Relaxed structures: P3121 AlPO4(10-10) on R-3c Fe2O3(01-12)

1 cell of AlPO4(10-10) on 2 of Fe2O3(01-12), with [1-210] along [2-1-10]; the film is strained by +2.1% and −0.8% in the plane and −1.0% along its normal. The learned potential PET-MAD placed the film on the substrate, for up to three pairs of terminations. DFT then relaxed up to 6 Å on each side of the interface, with the rest of the substrate held and the rest of the film rigid, and the same atoms of each slab alone.

The interface (15 Al, 48 Fe, 132 O and 15 P atoms), relaxed in r2SCAN+rVV10:
210
Lattice="4.9925 0 0 0 10.7993 0 0 0 60.48" pbc="T T F"
O 1.751 1.476 7.675
O 0.748 4.176 7.674
O 1.751 6.875 7.675
O 0.748 9.575 7.674
Fe 0.171 0.567 8.094
Fe 2.327 3.267 8.095
Fe 0.171 5.967 8.094
Fe 2.327 8.667 8.095
O 4.027 2.062 8.641
O 3.464 4.761 8.641
O 4.027 7.461 8.641
O 3.464 10.161 8.641
Fe 2.541 0.875 9.448
Fe 4.95 3.574 9.447
Fe 2.541 6.275 9.448
Fe 4.95 8.974 9.447
O 0.787 0.126 9.886
O 1.712 2.824 9.886
O 0.787 5.526 9.886
O 1.712 8.224 9.886
O 3.268 1.038 11.231
O 4.223 3.739 11.23
O 3.268 6.437 11.231
O 4.223 9.138 11.23
Fe 0.003 0.26 11.604
Fe 2.494 2.961 11.605
Fe 0.003 5.66 11.604
Fe 2.494 8.36 11.605
O 0.962 1.763 12.329
O 1.534 4.463 12.329
O 0.962 7.163 12.329
O 1.534 9.863 12.329
Fe 2.496 0.539 13.102
Fe 0 3.239 13.102
Fe 2.496 5.939 13.102
Fe 0 8.639 13.102
O 3.263 2.472 13.453
O 4.225 5.172 13.453
O 3.263 7.872 13.453
O 4.225 10.572 13.453
O 1.729 0.662 14.862
O 0.767 3.362 14.862
O 1.729 6.062 14.862
O 0.767 8.761 14.862
Fe 2.496 2.595 15.213
Fe 0 5.295 15.213
Fe 2.496 7.995 15.213
Fe 0 10.695 15.213
O 4.03 1.371 15.985
O 3.458 4.071 15.985
O 4.03 6.771 15.985
O 3.458 9.471 15.985
Fe 2.496 0.147 16.758
Fe 0 2.847 16.758
Fe 2.496 5.547 16.758
Fe 0 8.247 16.758
O 1.729 2.08 17.109
O 0.767 4.78 17.109
O 1.729 7.48 17.109
O 0.767 10.18 17.109
O 3.263 0.27 18.518
O 4.225 2.97 18.518
O 3.263 5.67 18.518
O 4.225 8.37 18.518
Fe 2.496 2.203 18.869
Fe 0 4.903 18.869
Fe 2.496 7.603 18.869
Fe 0 10.303 18.869
O 0.962 0.98 19.641
O 1.534 3.679 19.641
O 0.962 6.379 19.641
O 1.534 9.079 19.641
Fe 0 2.455 20.414
Fe 2.496 5.155 20.414
Fe 0 7.855 20.414
Fe 2.496 10.555 20.414
O 3.263 1.689 20.765
O 4.225 4.389 20.765
O 3.263 7.088 20.765
O 4.225 9.788 20.765
O 0.767 2.578 22.174
O 1.729 5.278 22.174
O 0.767 7.978 22.174
O 1.729 10.678 22.174
Fe 2.496 1.812 22.525
Fe 0 4.511 22.525
Fe 2.496 7.211 22.525
Fe 0 9.911 22.525
O 4.025 0.586 23.28
O 3.454 3.289 23.283
O 4.033 5.996 23.272
O 3.474 8.69 23.291
Fe 4.975 2.089 24.04
Fe 2.494 4.772 24.059
Fe 0.002 7.466 24.053
Fe 2.528 10.158 24.055
O 1.712 1.306 24.387
O 0.76 4.01 24.418
O 1.728 6.719 24.419
O 0.804 9.423 24.44
O 4.213 2.095 25.761
O 3.282 4.9 25.765
O 4.222 7.602 25.776
O 3.335 10.326 25.828
Fe 2.441 1.464 26.104
Fe 0.037 4.24 26.198
Fe 2.461 6.851 26.203
Fe 0.134 9.581 26.226
O 1.572 2.946 26.911
O 1.096 0.268 27.03
O 0.967 5.702 26.984
O 1.587 8.368 27.018
Fe 4.982 1.854 27.563
Fe 4.853 7.186 27.626
Fe 2.709 9.836 27.623
Fe 2.616 4.502 27.747
O 4.212 3.545 27.898
O 3.316 6.257 27.992
O 4.264 8.933 28.021
O 3.503 0.734 28.369
O 1.678 4.156 29.415
O 0.547 1.855 29.657
Al 3.931 1.092 30.023
P 1.497 2.94 30.261
O 2.809 2.273 30.64
O 4.076 0.001 31.329
O 0.867 8.989 31.532
O 0.81 3.372 31.565
P 4.817 9.764 32.206
O 3.693 8.942 32.895
Al 0.281 3.663 33.102
O 3.596 3.144 33.239
O 0.424 10.637 33.41
O 0.503 5.213 33.76
O 1.325 2.41 34.197
O 1.403 7.488 34.191
Al 2.967 8.267 34.268
P 2.881 2.704 34.505
Al 0.274 0.861 34.728
P 0.457 6.427 34.708
O 4.032 6.959 34.844
O 3.61 1.481 35.05
O 2.916 3.854 35.49
O 2.787 9.507 35.534
O 0.904 5.904 36.086
O 1.008 0.362 36.226
Al 1.895 4.596 36.675
P 1.893 9.997 36.675
O 1.014 8.83 37.125
O 0.907 3.287 37.264
O 2.786 10.489 37.809
O 2.871 5.232 37.96
O 3.95 2.262 38.399
O 3.758 7.529 38.405
P 0.373 2.789 38.604
Al 0.365 8.186 38.601
Al 2.862 1.011 38.946
P 2.869 6.406 38.942
O 1.261 1.665 39.144
O 1.454 6.935 39.148
O 0.376 3.966 39.582
O 0.289 9.509 39.734
O 3.4 5.904 40.281
O 3.504 0.362 40.421
Al 4.391 4.596 40.87
P 4.389 9.997 40.87
O 3.51 8.83 41.321
O 3.403 3.287 41.459
O 0.289 10.489 42.004
O 0.375 5.232 42.156
O 1.454 2.262 42.595
O 1.262 7.529 42.601
P 2.87 2.789 42.8
Al 2.861 8.186 42.796
Al 0.366 1.011 43.141
P 0.373 6.406 43.137
O 3.757 1.665 43.339
O 3.95 6.935 43.344
O 2.872 3.966 43.778
O 2.785 9.509 43.929
O 0.904 5.904 44.477
O 1.008 0.362 44.617
Al 1.895 4.596 45.066
P 1.893 9.997 45.066
O 1.014 8.83 45.516
O 0.907 3.287 45.655
O 2.781 10.495 46.204
O 2.823 5.329 46.361
O 3.979 2.276 46.84
O 3.593 7.681 46.759
P 0.403 2.8 47.02
Al 0.253 8.333 46.997
P 2.831 6.49 47.337
Al 2.907 0.985 47.411
O 1.335 1.74 47.578
O 1.291 6.828 47.685
O 0.41 4.027 47.949
O 0.393 9.59 48.119
O 3.543 6.08 48.63
O 3.616 0.389 48.841
Al 0.231 5.499 48.786
P 4.619 10.146 49.39
O 3.709 8.91 49.763
O 0.725 5.524 50.385
O 0.509 10.609 50.455
Al 3.236 7.918 51.041
O 1.577 7.67 51.208
P 0.783 6.395 51.706
O 4.322 6.939 51.879
O 1.358 5.702 52.843

The strained slab of P3121 AlPO4(10-10) alone (15 Al, 60 O and 15 P atoms), relaxed in r2SCAN+rVV10:
90
Lattice="4.9925 0 0 0 10.7993 0 0 0 38.4" pbc="T T F"
O 0.503 1.906 7.446
O 1.512 4.332 7.537
P 1.432 2.987 8.065
O 2.739 2.313 8.497
Al 4.31 1.689 8.719
O 0.511 2.983 9.527
O 0.719 9.172 9.51
O 4.186 0.414 9.845
P 4.814 9.888 10.405
O 3.616 9.084 10.981
Al 0.292 3.645 11.091
O 3.564 3.231 11.292
O 0.561 10.418 11.722
O 0.584 5.154 11.833
O 1.339 2.399 12.228
O 1.494 7.428 12.252
Al 3.012 8.289 12.355
P 2.888 2.719 12.555
Al 0.314 0.854 12.831
P 0.523 6.395 12.772
O 4.107 6.957 12.851
O 3.646 1.49 13.045
O 2.917 3.825 13.586
O 2.825 9.487 13.656
O 0.927 5.901 14.185
O 1.031 0.359 14.325
Al 1.918 4.593 14.774
P 1.916 9.994 14.774
O 1.037 8.827 15.224
O 0.93 3.283 15.363
O 2.809 10.486 15.908
O 2.894 5.229 16.059
O 3.973 2.259 16.498
O 3.782 7.526 16.504
P 0.397 2.786 16.703
Al 0.388 8.183 16.7
Al 2.885 1.008 17.044
P 2.892 6.403 17.041
O 1.284 1.662 17.242
O 1.477 6.932 17.247
O 0.399 3.963 17.681
O 0.312 9.506 17.833
O 3.423 5.901 18.38
O 3.527 0.359 18.52
Al 4.415 4.593 18.969
P 4.412 9.994 18.969
O 3.533 8.827 19.419
O 3.426 3.283 19.558
O 0.312 10.486 20.103
O 0.398 5.229 20.255
O 1.477 2.259 20.694
O 1.285 7.526 20.699
P 2.893 2.786 20.899
Al 2.885 8.183 20.895
Al 0.389 1.008 21.24
P 0.396 6.403 21.236
O 3.78 1.662 21.438
O 3.973 6.932 21.442
O 2.895 3.963 21.877
O 2.808 9.506 22.028
O 0.927 5.901 22.576
O 1.031 0.359 22.716
Al 1.918 4.593 23.164
P 1.916 9.994 23.165
O 1.037 8.827 23.615
O 0.93 3.283 23.754
O 2.804 10.492 24.303
O 2.846 5.326 24.46
O 4.002 2.273 24.939
O 3.616 7.678 24.858
P 0.426 2.797 25.119
Al 0.276 8.33 25.096
P 2.854 6.487 25.435
Al 2.93 0.982 25.51
O 1.358 1.737 25.677
O 1.314 6.825 25.784
O 0.433 4.024 26.048
O 0.416 9.587 26.218
O 3.566 6.077 26.729
O 3.639 0.386 26.94
Al 0.254 5.496 26.885
P 4.642 10.143 27.489
O 3.732 8.907 27.862
O 0.748 5.521 28.484
O 0.532 10.605 28.554
Al 3.259 7.915 29.14
O 1.6 7.667 29.307
P 0.806 6.392 29.804
O 4.345 6.936 29.977
O 1.381 5.699 30.942
